Relaxed crystal structures

Sc6FeSb2 (P-62m), relaxed in PBEsol:
{"group": "P-62m", "cell": {"a": 7.555, "c": 3.837}, "sites": [["Sc", "3f", 0.3896, 0, 0], ["Sc", "3g", 0.7682, 0, 0.5], ["Fe", "1a", 0, 0, 0], ["Sb", "2d", "1/3", "2/3", 0.5]]}

Sc6NiSb2 (P-62m), relaxed in r2SCAN:
{"group": "P-62m", "cell": {"a": 7.696, "c": 3.855}, "sites": [["Sc", "3f", 0.3978, 0, 0], ["Sc", "3g", 0.7641, 0, 0.5], ["Ni", "1a", 0, 0, 0], ["Sb", "2d", "1/3", "2/3", 0.5]]}

ScCo (Pm-3m), no spin, relaxed in r2SCAN:
{"group": "Pm-3m", "cell": {"a": 3.099}, "sites": [["Sc", "1a", 0, 0, 0], ["Co", "1b", 0.5, 0.5, 0.5]]}

Sc6Co5 (I4/mmm), relaxed in PBEsol:
{"group": "I4/mmm", "cell": {"a": 3.075, "c": 36.159}, "sites": [["Sc", "4e", 0, 0, 0.4574], ["Sc", "4e", 0, 0, 0.3722], ["Sc", "4e", 0, 0, 0.2878], ["Co", "2a", 0, 0, 0], ["Co", "4e", 0, 0, 0.0853], ["Co", "4e", 0, 0, 0.1721]]}
